Relaxed structures from a DFT study of the Σ3 (112)[1-10] symmetric tilt grain boundary in rock-salt HfN

They can include metastable forms and reference structures, such as a clean host or a free molecule. Learned potentials proposed many of the starting structures, and made any amorphous part.

One form of the boundary (HfN), relaxed in r2SCAN:
{"group": "Pmc2_1", "cell": {"a": 3.2, "b": 7.838, "c": 25.881}, "sites": [["Hf", "2a", 0, 0.0399, 0.9649], ["Hf", "2a", 0, 0.0438, 0.1804], ["Hf", "2a", 0, 0.2894, 0.6078], ["Hf", "2a", 0, 0.2971, 0.394], ["Hf", "2a", 0, 0.367, 0.0368], ["Hf", "2a", 0, 0.3768, 0.8226], ["Hf", "2b", 0.5, 0.0361, 0.073], ["Hf", "2b", 0.5, 0.0424, 0.8531], ["Hf", "2b", 0.5, 0.2823, 0.2855], ["Hf", "2b", 0.5, 0.2968, 0.5015], ["Hf", "2b", 0.5, 0.3073, 0.7167], ["Hf", "2b", 0.5, 0.3727, 0.9291], ["Hf", "2b", 0.5, 0.377, 0.1458], ["N", "2a", 0, 0.1272, 0.5349], ["N", "2a", 0, 0.1315, 0.3243], ["N", "2a", 0, 0.2002, 0.1104], ["N", "2a", 0, 0.2044, 0.8929], ["N", "2a", 0, 0.4605, 0.674], ["N", "2a", 0, 0.463, 0.4664], ["N", "2b", 0.5, 0.1284, 0.4291], ["N", "2b", 0.5, 0.1303, 0.6452], ["N", "2b", 0.5, 0.1943, 0.2103], ["N", "2b", 0.5, 0.2037, 0.0006], ["N", "2b", 0.5, 0.218, 0.7924], ["N", "2b", 0.5, 0.4568, 0.3594], ["N", "2b", 0.5, 0.4621, 0.5727]]}

One form of the boundary (HfN), relaxed in r2SCAN:
{"group": "Pmc2_1", "cell": {"a": 3.2, "b": 7.838, "c": 25.653}, "sites": [["Hf", "2a", 0, 0.1489, 0.283], ["Hf", "2a", 0, 0.1532, 0.4992], ["Hf", "2a", 0, 0.1737, 0.8558], ["Hf", "2a", 0, 0.1794, 0.0703], ["Hf", "2a", 0, 0.4842, 0.428], ["Hf", "2a", 0, 0.4985, 0.6546], ["Hf", "2b", 0.5, 0.1583, 0.6089], ["Hf", "2b", 0.5, 0.1588, 0.3909], ["Hf", "2b", 0.5, 0.1618, 0.1783], ["Hf", "2b", 0.5, 0.1822, 0.9648], ["Hf", "2b", 0.5, 0.1977, 0.7467], ["Hf", "2b", 0.5, 0.4894, 0.5375], ["Hf", "2b", 0.5, 0.4927, 0.3196], ["N", "2a", 0, 0.0077, 0.1378], ["N", "2a", 0, 0.011, 0.9279], ["N", "2a", 0, 0.3108, 0.2125], ["N", "2a", 0, 0.3209, 0.3548], ["N", "2a", 0, 0.3251, 0.5734], ["N", "2a", 0, 0.3445, 0.7866], ["N", "2a", 0, 0.3505, 0.9995], ["N", "2b", 0.5, 0.0098, 0.0355], ["N", "2b", 0.5, 0.0161, 0.8228], ["N", "2b", 0.5, 0.3215, 0.4652], ["N", "2b", 0.5, 0.3285, 0.6757], ["N", "2b", 0.5, 0.3452, 0.1106], ["N", "2b", 0.5, 0.3494, 0.8907]]}

One form of the boundary (52 Hf and 52 N atoms), relaxed in r2SCAN:
104
Lattice="6.3998 0 0 3.1999 7.8381 0 0 0 25.5878" pbc="T T T"
N 6.4 2.566 0.446
Hf 3.2 6.5 0.416
N 3.2 2.563 0.457
Hf 6.4 6.482 0.464
N 4.803 7.76 1.344
N 7.996 7.76 1.344
Hf 1.616 3.824 1.475
Hf 4.784 3.824 1.475
N 3.2 5.205 2.184
Hf 6.4 1.181 2.283
Hf 3.2 1.263 2.333
N 6.4 5.119 2.351
N 1.56 2.545 3.196
N 4.84 2.545 3.196
Hf 4.757 6.376 3.219
Hf 8.042 6.376 3.219
Hf 6.4 3.92 4.221
Hf 1.609 1.287 5.002
Hf 4.791 1.287 5.002
N 4.8 5.202 4.984
N 8 5.202 4.984
Hf 3.2 3.996 5.768
N 3.2 0.01 6.018
N 6.4 0.016 6.041
Hf 4.827 6.527 6.682
Hf 7.972 6.527 6.682
N 1.647 2.591 6.792
N 4.753 2.591 6.792
N 3.2 5.209 7.619
Hf 6.4 1.419 7.681
Hf 3.2 1.312 7.768
N 6.4 5.322 7.794
Hf 4.818 3.929 8.545
Hf 7.981 3.929 8.545
N 1.58 0.013 8.619
N 4.82 0.013 8.619
Hf 3.2 6.558 9.542
N 3.2 2.702 9.556
N 6.4 2.67 9.573
Hf 6.4 6.58 9.596
Hf 1.618 1.355 10.457
Hf 4.781 1.355 10.457
N 4.796 5.265 10.466
N 8.004 5.265 10.466
N 6.4 0.03 11.359
N 3.2 0.06 11.423
Hf 3.2 3.963 11.381
Hf 6.4 3.978 11.377
N 1.597 2.686 12.326
N 4.803 2.686 12.326
Hf 4.804 6.603 12.351
Hf 7.995 6.603 12.351
Hf 6.4 1.338 13.21
N 3.2 5.272 13.24
Hf 3.2 1.356 13.258
N 6.4 5.275 13.251
N 1.604 0.078 14.138
N 4.796 0.078 14.138
Hf 4.816 4.014 14.269
Hf 7.984 4.014 14.269
N 6.4 2.633 14.978
N 3.2 2.719 15.145
Hf 6.4 6.575 15.126
Hf 3.2 6.657 15.077
Hf 1.557 1.462 16.013
Hf 4.842 1.462 16.013
N 4.76 5.294 15.99
N 8.039 5.294 15.99
Hf 3.2 3.919 17.015
N 1.6 2.636 17.778
N 4.8 2.636 17.778
Hf 4.809 6.551 17.796
Hf 7.991 6.551 17.796
Hf 6.4 3.842 18.562
N 3.2 7.822 18.835
N 6.4 7.828 18.812
Hf 1.627 1.311 19.476
Hf 4.773 1.311 19.476
N 4.847 5.247 19.586
N 7.953 5.247 19.586
N 6.4 2.629 20.413
Hf 3.2 6.419 20.475
N 3.2 2.516 20.588
Hf 6.4 6.526 20.562
Hf 1.618 3.91 21.339
Hf 4.781 3.91 21.339
N 4.78 7.825 21.413
N 8.02 7.825 21.413
Hf 6.4 1.28 22.336
N 6.4 5.136 22.35
Hf 3.2 1.258 22.39
N 3.2 5.168 22.367
N 1.596 2.573 23.26
N 4.804 2.573 23.26
Hf 4.818 6.483 23.251
Hf 7.981 6.483 23.251
Hf 3.2 3.86 24.171
Hf 6.4 3.875 24.174
N 3.2 7.809 24.153
N 6.4 7.778 24.217
Hf 1.605 1.235 25.145
Hf 4.795 1.235 25.145
N 4.797 5.152 25.12
N 8.003 5.152 25.12

One form of the boundary (HfN), relaxed in r2SCAN:
{"group": "Pmc2_1", "cell": {"a": 3.2, "b": 7.838, "c": 25.644}, "sites": [["Hf", "2a", 0, 0.1613, 0.1791], ["Hf", "2a", 0, 0.1641, 0.9643], ["Hf", "2a", 0, 0.1662, 0.3909], ["Hf", "2a", 0, 0.1708, 0.6075], ["Hf", "2a", 0, 0.4891, 0.8176], ["Hf", "2a", 0, 0.4965, 0.0381], ["Hf", "2b", 0.5, 0.1646, 0.2845], ["Hf", "2b", 0.5, 0.1657, 0.4988], ["Hf", "2b", 0.5, 0.167, 0.8587], ["Hf", "2b", 0.5, 0.1674, 0.0719], ["Hf", "2b", 0.5, 0.1825, 0.7226], ["Hf", "2b", 0.5, 0.49, 0.1501], ["Hf", "2b", 0.5, 0.499, 0.4263], ["N", "2a", 0, 0.0029, 0.536], ["N", "2a", 0, 0.0073, 0.7457], ["N", "2a", 0, 0.3321, 0.6784], ["N", "2a", 0, 0.334, 0.1094], ["N", "2a", 0, 0.3355, 0.4649], ["N", "2a", 0, 0.3384, 0.8908], ["N", "2b", 0.5, 0.0029, 0.4298], ["N", "2b", 0.5, 0.0106, 0.6434], ["N", "2b", 0.5, 0.3114, 0.2131], ["N", "2b", 0.5, 0.3319, 0.7905], ["N", "2b", 0.5, 0.3359, 0.5731], ["N", "2b", 0.5, 0.3365, 0], ["N", "2b", 0.5, 0.3399, 0.3549]]}

One form of the boundary (HfN), relaxed in r2SCAN:
{"group": "Pnnm", "cell": {"a": 7.838, "b": 25.52, "c": 3.2}, "sites": [["Hf", "2a", 0, 0, 0], ["Hf", "4g", 0.002, 0.8913, 0.5], ["Hf", "4g", 0.0028, 0.2203, 0], ["Hf", "4g", 0.1619, 0.5375, 0], ["Hf", "4g", 0.1677, 0.6516, 0.5], ["Hf", "4g", 0.1703, 0.4276, 0.5], ["Hf", "4g", 0.1715, 0.325, 0], ["N", "2d", 0, 0.5, 0.5], ["N", "4g", 0.0051, 0.6096, 0], ["N", "4g", 0.0269, 0.2833, 0.5], ["N", "4g", 0.1576, 0.8548, 0], ["N", "4g", 0.1621, 0.1784, 0.5], ["N", "4g", 0.1666, 0.9663, 0.5], ["N", "4g", 0.1689, 0.0733, 0]]}

The cleaved cell (52 Hf and 52 N atoms, net moment 0.6 μB), relaxed in r2SCAN:
104
Lattice="6.3998 0 0 3.1999 7.8381 0 0 0 38.5878" pbc="T T F"
N 6.386 2.386 7.013
Hf 6.386 4.408 7.088
Hf 1.53 1.429 8.038
Hf 4.842 1.43 8.038
N 4.767 5.154 7.994
N 8.004 5.154 7.994
Hf 3.186 4.044 8.684
N 3.186 0.068 8.804
N 6.386 0.102 8.875
Hf 4.834 6.522 9.554
Hf 7.937 6.521 9.553
N 1.639 2.557 9.76
N 4.733 2.557 9.761
N 3.186 5.227 10.562
Hf 6.386 1.378 10.707
N 6.386 5.332 10.714
Hf 3.186 1.304 10.757
Hf 4.818 3.933 11.477
Hf 7.954 3.934 11.478
N 4.765 7.813 11.528
N 8.006 7.814 11.527
N 3.186 2.711 12.486
N 6.385 2.681 12.512
Hf 3.186 6.556 12.461
Hf 6.386 6.58 12.512
Hf 1.599 1.345 13.379
Hf 4.772 1.345 13.379
N 4.781 5.272 13.397
N 7.991 5.272 13.397
N 6.386 0.018 14.302
Hf 3.186 3.952 14.303
Hf 6.386 3.967 14.296
N 3.185 0.055 14.363
N 1.587 2.677 15.259
N 4.784 2.678 15.26
Hf 4.787 6.599 15.287
Hf 7.984 6.599 15.287
Hf 6.385 1.344 16.142
Hf 3.185 1.354 16.2
N 3.186 5.261 16.166
N 6.385 5.268 16.175
N 1.587 0.077 17.066
N 4.784 0.077 17.066
Hf 4.801 4.018 17.203
Hf 7.97 4.019 17.203
N 6.385 2.633 17.905
Hf 3.186 6.657 18
N 3.186 2.721 18.072
Hf 6.386 6.58 18.051
Hf 1.542 1.459 18.945
Hf 4.829 1.457 18.946
N 4.747 5.292 18.922
N 8.024 5.293 18.922
Hf 3.184 3.909 19.954
N 1.587 2.627 20.708
N 4.785 2.627 20.708
Hf 4.786 6.537 20.725
Hf 7.984 6.535 20.723
Hf 6.383 3.829 21.512
N 6.384 7.82 21.74
N 9.586 7.82 21.763
Hf 1.61 1.303 22.406
Hf 4.758 1.301 22.404
N 4.829 5.237 22.522
N 7.943 5.237 22.526
N 6.386 2.615 23.353
Hf 3.185 6.414 23.406
N 3.184 2.509 23.518
Hf 6.385 6.518 23.469
Hf 1.604 3.909 24.264
Hf 4.767 3.903 24.259
N 4.774 7.797 24.376
N 7.996 7.799 24.364
Hf 6.381 1.284 25.248
Hf 3.188 1.257 25.311
N 3.184 5.15 25.291
N 6.385 5.129 25.282
N 1.583 2.55 26.192
N 4.787 2.55 26.202
Hf 4.786 6.439 26.217
Hf 7.982 6.461 26.212
Hf 3.183 3.831 27.116
Hf 6.389 3.838 27.127
N 6.388 7.8 27.102
N 9.583 7.815 27.073
N 4.783 5.126 28.043
Hf 1.584 1.22 28.099
Hf 4.786 1.202 28.107
N 7.988 5.114 28.058
Hf 3.178 6.465 28.919
Hf 6.393 6.469 28.915
N 3.169 2.528 28.986
N 6.398 2.527 28.982
Hf 4.782 3.902 29.885
N 4.785 7.773 29.904
N 7.982 7.755 29.867
Hf 1.588 3.867 30.038
N 3.203 5.172 30.818
N 6.365 5.178 30.813
Hf 3.16 1.297 30.897
Hf 6.408 1.298 30.892
N 1.583 2.404 31.528
Hf 4.785 6.441 31.575
Hf 7.982 6.508 31.554
